Relaxed structures from a DFT study of interstitial H near the interface of HfO2/SiO2 on Si0.75Ge0.25(001) strained to Si

They can include metastable forms and reference structures, such as a clean host or a free molecule. Learned potentials proposed many of the starting structures, and made any amorphous part.

A periodic cell (Ge44H9Hf66O260Si200, net moment 1 μB), relaxed in HSE06:
579
Lattice="10.8885 10.8885 0 -10.8885 10.8885 0 1.0626 -0.3853 38.1647" pbc="T T T"
O -2.557 8.117 0.147
O -8.05 13.648 0.098
O 2.853 13.639 0.099
Si -1.4 9.256 0.212
Si -6.838 14.734 0.23
Si 4.055 14.736 0.234
O -2.552 19.008 0.151
Si -1.396 20.15 0.205
Si 1.599 1.736 0.337
Si 2.008 7.053 0.299
Si -6.788 9.395 0.291
Si 4.076 9.383 0.29
Si 1.605 12.624 0.338
Si 2.046 17.957 0.273
Si -3.674 6.975 0.412
Si -3.667 17.861 0.406
Si -1.748 3.557 0.505
Si -3.384 12.655 0.485
Si 7.501 12.679 0.506
Si -1.747 14.427 0.488
Si 0.257 8.13 1.514
Si 0.294 19.027 1.47
Si 3.071 5.494 1.645
Ge -5.285 8.181 1.648
Ge 5.6 8.173 1.632
Ge -8.058 10.934 1.552
Si -2.369 10.919 1.646
Ge 2.835 10.935 1.558
Si 8.516 10.925 1.644
Si -5.208 13.623 1.591
Si 5.682 13.654 1.629
Si 3.077 16.388 1.636
Ge -2.581 5.378 1.747
Ge -2.568 16.256 1.725
Ge 0.068 2.748 1.775
Ge 0.07 13.634 1.77
Si 4.305 12.248 2.947
Si -6.59 12.251 2.94
Si -1.01 17.65 2.895
Ge 1.555 4.21 3.005
Si -1.072 6.78 2.964
Si -9.368 9.519 2.977
Si 1.523 9.516 2.982
Ge -3.863 9.608 2.989
Ge 7.02 9.6 2.978
Ge 1.567 15.092 2.995
Si -3.975 4.09 3.147
Si -6.549 6.799 3.111
Si 4.343 6.801 3.108
Si -3.966 14.937 3.098
Si -1.124 1.285 3.18
Si -1.114 12.165 3.175
Ge -2.39 19.035 4.258
Si -2.544 2.711 4.432
Si 0.196 5.502 4.446
Ge -2.477 8.148 4.356
Si -7.974 8.197 4.37
Si 2.913 8.191 4.377
Si -5.277 10.927 4.383
Si 5.62 10.923 4.389
Ge -7.952 13.62 4.359
Si -2.537 13.588 4.42
Ge 2.938 13.612 4.36
Si 0.21 16.386 4.432
Si -5.241 5.471 4.523
Si -10.631 10.84 4.477
Si 0.263 10.836 4.481
Si -5.239 16.3 4.459
Si -3.604 17.489 5.577
Si 1.568 17.739 5.748
Si 1.586 1.368 5.807
Si -1.162 4.094 5.787
Si 4.263 4.102 5.79
Si -3.849 6.828 5.83
Si 1.559 6.855 5.758
Si -6.608 9.547 5.771
Si -1.146 9.515 5.779
Si 4.221 9.606 5.768
Si -3.912 12.254 5.751
Si 1.576 12.265 5.809
Si 6.971 12.261 5.759
Si -1.132 14.955 5.77
Si 4.255 14.991 5.786
Si -1.146 20.394 5.771
H 6.415 7.588 6.485
Ge -2.535 10.889 7.137
Ge 8.345 10.881 7.128
Ge -5.276 13.602 7.147
Si 0.202 2.732 7.166
Si -2.487 5.47 7.181
Ge 2.899 5.483 7.159
Ge 0.178 8.15 7.183
Si -5.236 8.196 7.169
Si -7.929 10.931 7.17
Si 2.934 10.958 7.183
Si 0.212 13.615 7.162
Ge 5.605 13.61 7.154
Si -2.426 16.303 7.178
Ge 2.9 16.367 7.161
Ge 0.185 19.034 7.17
Si 5.364 8.475 7.455
Si -1.166 1.366 8.521
Si -6.578 6.819 8.54
Ge -9.329 9.573 8.548
Si -1.163 12.264 8.522
Ge -3.907 15.02 8.54
Si 1.53 15.001 8.549
Ge -3.901 4.124 8.552
Si 1.531 4.111 8.551
Si -1.174 6.801 8.604
Si 4.238 6.82 8.611
Si -3.889 9.54 8.563
Ge 1.553 9.578 8.557
Si 6.997 9.612 8.633
Si -6.604 12.262 8.588
Si 4.281 12.27 8.597
Si -1.174 17.698 8.594
Si 2.936 2.799 9.901
Si -2.539 8.189 9.946
Si 8.344 8.189 9.944
Si -5.207 10.92 9.936
Si 0.126 10.901 9.919
Si 11.02 10.896 9.912
Ge -2.543 13.596 9.948
Si 2.934 13.695 9.906
Si -5.271 5.475 9.951
Si 0.194 5.452 9.96
Si 5.618 5.482 9.952
Ge -7.931 8.176 9.955
Ge 2.906 8.184 10.009
Si 5.674 10.967 9.986
Ge 8.346 13.585 9.958
Si 0.194 16.344 9.95
Si 1.538 1.402 11.127
Si 1.538 12.293 11.131
Si -1.199 4.115 11.286
Si -3.918 6.838 11.284
Si 6.968 6.843 11.287
Si -6.523 9.562 11.287
Si 4.359 9.568 11.297
Si -1.198 15.01 11.282
Si 1.547 17.704 11.328
Si 4.29 4.124 11.358
Si 1.512 6.813 11.369
Si -1.214 9.554 11.358
Si 9.676 9.554 11.352
Si -3.902 12.241 11.397
Si 6.984 12.269 11.441
Si 4.292 15.014 11.365
Ge 0.158 2.662 12.547
Ge -7.945 10.998 12.501
Ge 2.94 11.003 12.513
Ge 0.156 13.553 12.545
Ge -2.575 5.482 12.691
Si 2.958 5.543 12.713
Si 0.166 8.192 12.709
Ge -2.573 16.373 12.685
Si 2.959 16.436 12.708
Si 0.189 19.078 12.679
Ge -5.214 8.197 12.755
Ge 5.671 8.2 12.758
Si -2.57 10.875 12.802
Si 8.322 10.874 12.81
Si -5.246 13.63 12.761
Si 5.64 13.652 12.793
Ge 1.548 4.08 13.888
Si -9.262 9.601 13.869
Si 1.624 9.602 13.878
Ge 1.549 14.971 13.884
Si -1.182 6.855 14.09
Si -6.62 12.229 14.067
Si -1.134 12.212 14.064
Si 4.267 12.231 14.079
Si 9.756 12.212 14.068
Si -1.166 17.746 14.07
Si -6.67 6.924 14.188
Si 4.221 6.922 14.191
Si -3.922 15.002 14.15
Si 6.967 15.018 14.175
Ge -3.868 9.533 14.352
Ge 7.021 9.53 14.356
Si 2.622 2.505 15.233
Si 0.003 5.216 15.229
Si 2.618 13.397 15.236
Si 0.002 16.106 15.222
Si 0.534 0.182 15.298
Si -2.198 2.976 15.319
Si -7.648 8.782 15.344
Si 3.24 8.78 15.348
Si 0.532 11.073 15.302
Si -2.2 13.864 15.311
Si 5.83 5.764 15.45
Si -5.851 10.432 15.387
Si 5.038 10.429 15.394
Si -5.066 5.777 15.464
Si -2.66 7.84 15.645
Si 8.239 7.833 15.632
O 1.552 1.38 15.738
O 1.539 12.281 15.74
O -1.092 4.104 15.792
O -1.1 14.998 15.781
O -3.863 6.781 15.919
O 7.052 6.751 15.891
H 0.768 5.824 16.337
H 0.761 16.713 16.335
O 3.05 3.298 16.581
O -2.742 13.098 16.649
O 3.046 14.192 16.582
O 0.294 10.253 16.707
O 8.151 13.093 16.655
O 0.292 21.138 16.7
O 2.463 8.656 16.82
H -5.613 10.862 16.795
H 5.278 10.852 16.803
O 2.464 19.546 16.816
O 5.119 5.395 16.869
O 5.103 16.289 16.877
O -1.999 8.08 17.133
O -1.998 18.959 17.125
Si 1.268 9.369 17.676
Si 1.267 20.258 17.672
Si 2.577 3.385 18.122
Si 2.577 14.272 18.124
O -4.434 14.423 18.072
O 6.457 14.431 18.062
O 1.057 3.985 18.233
O -0.856 5.919 18.171
Si -3.04 13.604 18.154
Si 7.847 13.608 18.156
O 1.057 14.872 18.236
O -0.855 16.805 18.171
Si 5.303 4.646 18.278
Si 5.3 15.535 18.281
Si -1.105 7.506 18.366
O 0.324 8.258 18.375
Si -1.105 18.392 18.362
O 0.324 19.147 18.371
O -1.678 3.48 18.636
O -1.677 14.366 18.633
O 2.659 12.796 18.748
O 3.812 4.223 18.786
Si -0.398 4.492 18.806
O -8.934 10.271 18.826
O 1.957 10.267 18.832
O -8.229 12.8 18.751
O 3.812 15.105 18.793
Si -0.398 15.379 18.807
O -3.42 12.378 19.11
O 7.459 12.387 19.117
O 5.935 5.57 19.449
O -4.955 5.569 19.453
Si -8.839 11.645 19.679
Si 2.051 11.644 19.681
O -1.877 7.748 19.798
O -1.878 18.637 19.794
O 0.546 1.259 20.048
O 0.547 12.146 20.049
O -4.233 10.072 20.131
O 6.654 10.075 20.131
O -0.184 4.717 20.379
Si -3.367 11.432 20.404
Si 7.519 11.435 20.406
O -0.185 15.603 20.38
O -1.776 11.137 20.614
O 9.111 11.141 20.61
Si -4.519 5.185 20.966
O -7.976 11.463 21.025
O 2.914 11.465 21.027
Si -4.519 16.075 20.963
Si -0.513 1.024 21.217
O -3.079 4.53 21.247
Si -0.511 11.911 21.219
O -3.08 15.419 21.246
Si -1.702 7.983 21.394
Si -1.702 18.872 21.39
Hf -4.901 8.793 21.454
Hf 5.987 8.794 21.454
O 5.264 15.05 21.597
O -5.625 15.051 21.594
O -4.523 6.656 21.667
O 6.364 6.657 21.665
O 3.234 5.761 21.831
O -0.543 8.941 21.785
O -3.835 12.098 21.79
O 7.054 12.098 21.794
O 3.235 16.649 21.831
O -0.542 19.829 21.781
Hf -1.19 4.457 21.989
O -6.743 8.227 22.044
O 4.145 8.227 22.044
Hf -1.191 15.344 21.99
O -0.868 2.407 22.06
O -0.868 13.295 22.061
O -1.584 6.569 22.235
O -3.05 8.555 22.206
O 7.839 8.555 22.202
O -1.585 17.457 22.232
O 2.841 3.147 22.331
O 1.549 7.707 22.312
O 2.841 14.036 22.333
O 1.549 18.596 22.311
Si 3.874 4.37 22.354
Si 3.873 15.259 22.356
O 0.143 0.275 22.496
Si 3.007 7.189 22.534
O 0.146 11.163 22.498
Si 3.007 18.078 22.533
O -5.484 10.255 22.735
O 5.406 10.255 22.736
Hf -7.763 11.923 22.934
Hf 3.126 11.923 22.936
O 0.377 4.801 23.31
Hf 0.692 9.235 23.295
O 0.377 15.69 23.31
Hf 0.69 20.123 23.293
O -8.302 9.958 23.444
O 2.588 9.958 23.445
Hf -3.323 6.63 23.49
Hf -3.324 17.519 23.488
Hf -4.32 11.734 23.68
Hf 6.569 11.733 23.683
O -6.008 12.822 23.732
O 4.881 12.821 23.735
O 1.575 1.817 23.88
O 1.575 12.706 23.882
O 3.829 4.6 24.009
O -4.429 5.004 23.987
O 3.829 15.49 24.01
O -4.43 15.893 23.986
Hf -0.462 1.54 24.112
O -2.045 4.86 24.108
Hf -0.462 12.428 24.113
O -2.046 15.749 24.107
O 3.339 7.209 24.206
O -5.019 7.603 24.212
O 5.87 7.603 24.21
O -2.493 12.868 24.161
O 8.396 12.868 24.163
O 3.338 18.099 24.205
Hf 1.833 3.827 24.335
Hf -6.453 9.191 24.286
Hf 4.436 9.19 24.287
Hf 1.833 14.716 24.336
O 0.565 7.825 24.823
O 0.564 18.714 24.821
Hf -0.473 6.029 24.889
O -2.17 7.435 24.945
O -0.255 10.607 24.895
O 10.633 10.608 24.895
Hf -0.474 16.918 24.888
O -2.171 18.323 24.943
O -4.675 10.151 25.05
O 6.213 10.15 25.052
Hf 5.031 5.912 25.151
O -7.184 11.215 25.228
O 3.705 11.215 25.23
Hf -3.401 14.491 25.175
Hf 7.488 14.491 25.176
Hf 5.032 16.801 25.152
O 0.107 3.06 25.419
O 0.107 13.949 25.419
O 1.366 5.48 25.615
O 1.366 16.369 25.615
O -4.324 12.561 25.685
O 6.565 12.56 25.687
Hf -6.361 13.071 25.866
Hf 4.528 13.07 25.869
O 2.705 3.002 26.05
O 2.705 13.89 26.05
O -5.314 14.89 26.092
O 5.575 14.89 26.093
Hf 2.148 7.31 26.171
O -7.188 8.769 26.186
O 3.701 8.768 26.186
Hf 2.147 18.2 26.169
O -4.197 6.259 26.489
O 6.691 6.26 26.489
O 3.745 6.019 26.669
O -2.285 9.759 26.68
O 8.602 9.76 26.68
O 3.744 16.909 26.667
O -1.109 5.989 26.766
O -1.11 16.878 26.765
Hf -2.594 7.572 26.943
Hf 8.293 7.573 26.942
Hf -0.367 10.419 26.949
Hf 10.521 10.421 26.949
Hf -4.068 10.636 26.91
Hf 6.819 10.635 26.913
O 1.451 0.766 27.017
O 1.275 9.112 27.033
O 1.452 11.653 27.017
O 1.274 20.002 27.032
O -2.911 3.744 27.071
Hf -7.875 10.464 27.071
Hf 3.014 10.462 27.072
O -2.91 14.634 27.069
O -0.965 1.449 27.201
O -0.964 12.336 27.2
Hf 0.931 2.703 27.318
Hf 0.931 13.591 27.318
O -6.203 11.78 27.506
O 4.687 11.777 27.508
O -4.389 8.814 27.717
O 6.5 8.814 27.72
Hf -4.384 4.908 28.057
Hf -4.384 15.798 28.056
O 1.935 6.891 28.227
O -0.92 7.924 28.182
O 1.935 17.781 28.225
O -0.92 18.813 28.18
O -3.633 12.019 28.338
O 7.256 12.018 28.341
O -0.509 3.904 28.36
O -0.508 14.793 28.359
O 2.236 3.775 28.479
Hf -2.022 13.377 28.536
Hf 8.867 13.377 28.539
O 2.237 14.664 28.477
O -5.986 14.56 28.628
O 4.903 14.557 28.629
Hf 3.371 16.349 28.649
Hf 3.372 5.459 28.652
O -2.869 6.162 28.705
O -2.87 17.053 28.705
Hf -0.937 5.848 28.906
Hf -0.938 16.736 28.904
O -5.678 6.387 29.002
O 5.211 6.387 29.005
O -8.123 9.707 29.032
O 2.767 9.706 29.033
O -0.271 10.318 29.028
O 10.616 10.319 29.027
Hf 0.827 8.499 29.135
Hf 0.825 19.389 29.134
Hf -5.298 12.76 29.358
Hf 5.592 12.759 29.361
O 0.915 1.858 29.518
Hf -5.124 8.324 29.546
O 0.92 12.746 29.515
Hf 5.766 8.324 29.551
O -3.596 14.343 29.566
O 7.293 14.343 29.569
O -5.488 10.474 29.804
O 5.401 10.472 29.807
O -7.162 12.386 30.055
O 3.728 12.384 30.057
O 0.172 6.925 30.271
O 0.171 17.813 30.269
Hf 2.352 2.959 30.36
O -1.624 12.748 30.423
O 9.262 12.746 30.427
Hf 2.355 13.847 30.358
O 2.89 5.093 30.535
O -3.513 8.197 30.527
O 7.378 8.207 30.534
O 2.892 15.981 30.532
Hf -7.282 10.357 30.679
Hf 3.607 10.353 30.681
Hf 0.003 11.362 30.738
Hf 10.888 11.362 30.741
O -1.348 4.633 30.916
O -1.348 15.522 30.912
O 0.9 9.345 31.042
O 0.897 20.234 31.041
O -6.478 8.472 31.051
O 4.411 8.47 31.055
O -5.037 13.37 31.4
O 5.854 13.369 31.403
Hf -2.963 14.115 31.553
Hf 7.926 14.114 31.559
O 1.943 0.833 31.757
O 1.062 3.672 31.823
O 1.945 11.719 31.759
O 1.063 14.56 31.818
Si -0.306 4.48 32.129
Si -3.176 8.394 32.091
Si 7.714 8.396 32.099
Si -0.306 15.367 32.125
O 3.509 3.373 32.219
O -3.814 4.908 32.245
O 3.51 14.262 32.218
O -3.816 15.797 32.239
Hf 0.272 7.851 32.3
Hf 0.272 18.737 32.297
O 2.398 7.199 32.42
O -1.717 7.836 32.353
O -1.011 10.971 32.429
O 9.88 10.973 32.436
O 2.398 18.087 32.411
O -1.716 18.721 32.356
O -3.425 9.94 32.463
O 7.467 9.939 32.484
Hf 2.516 5.172 32.616
Hf 2.515 16.061 32.611
Si -6.061 13.471 32.668
Si 4.829 13.473 32.671
O 0.353 5.797 32.774
O -3.075 12.581 32.786
O 7.815 12.581 32.795
O 0.353 16.683 32.77
O -4.379 7.577 32.91
O 6.509 7.576 32.913
O -7.677 9.826 32.853
O 3.215 9.825 32.858
O -6.64 11.992 33.032
O 4.25 11.994 33.036
O 4.734 5.939 33.101
Hf -6.831 7.939 33.113
Hf 4.057 7.938 33.121
Si -2.48 11.12 33.073
Si 8.413 11.122 33.087
Si -8.148 11.347 33.145
Si 2.743 11.347 33.147
O 4.735 16.829 33.1
O -1.113 3.569 33.238
Si -4.507 5.929 33.25
Si 6.382 5.927 33.247
O -1.112 14.455 33.233
O -5.459 14.178 34.007
O 5.429 14.183 34.009
O 0.299 8.698 34.094
O 0.304 19.583 34.091
O 1.919 0.767 34.462
O 1.923 11.654 34.464
O 2.447 5.184 34.577
O 2.441 16.076 34.571
O -3.698 5.833 34.663
O -2.629 10.929 34.692
O 8.269 10.937 34.71
O -3.696 16.716 34.658
Si -0.902 3.413 34.896
Si -0.9 14.297 34.891
O 3.424 7.593 34.977
O 3.419 18.489 34.966
O 0.625 2.866 35.238
O 0.627 13.752 35.233
O -1.26 4.887 35.438
O -1.621 7.442 35.409
O -2.084 13.357 35.42
O 8.802 13.366 35.429
O -1.26 15.769 35.436
O -1.617 18.326 35.402
O 3.491 2.505 35.491
Si -0.127 8.116 35.527
O 3.49 13.401 35.492
Si -5.774 13.655 35.534
Si 5.114 13.657 35.536
Si -0.125 19.004 35.523
Si 1.958 1.934 35.595
Si -2.4 6.042 35.626
Si 2.448 6.432 35.598
Si 1.96 12.823 35.595
Si -2.397 16.927 35.619
Si 2.449 17.325 35.59
Si -3.076 12.098 35.709
Si 7.81 12.108 35.72
O -4.685 12.434 35.665
O 6.2 12.433 35.66
O 0.942 6.96 35.878
O 0.946 17.852 35.886
O -0.067 9.181 36.782
O -5.448 14.644 36.789
O 5.449 14.642 36.793
O -0.076 20.076 36.773
O 1.868 1.236 37.052
O 2.848 5.86 37.069
O -3.02 5.975 37.123
O 1.874 12.125 37.052
O 2.871 16.753 37.053
O -3.017 16.867 37.116
H 5.785 9.573 37.247
O -2.753 11.619 37.206
O 8.113 11.65 37.228
H -5.064 9.609 37.269
H -0.184 14.472 37.335
H -0.195 3.612 37.352
O -6.805 7.897 37.948
O 4.026 7.901 37.985
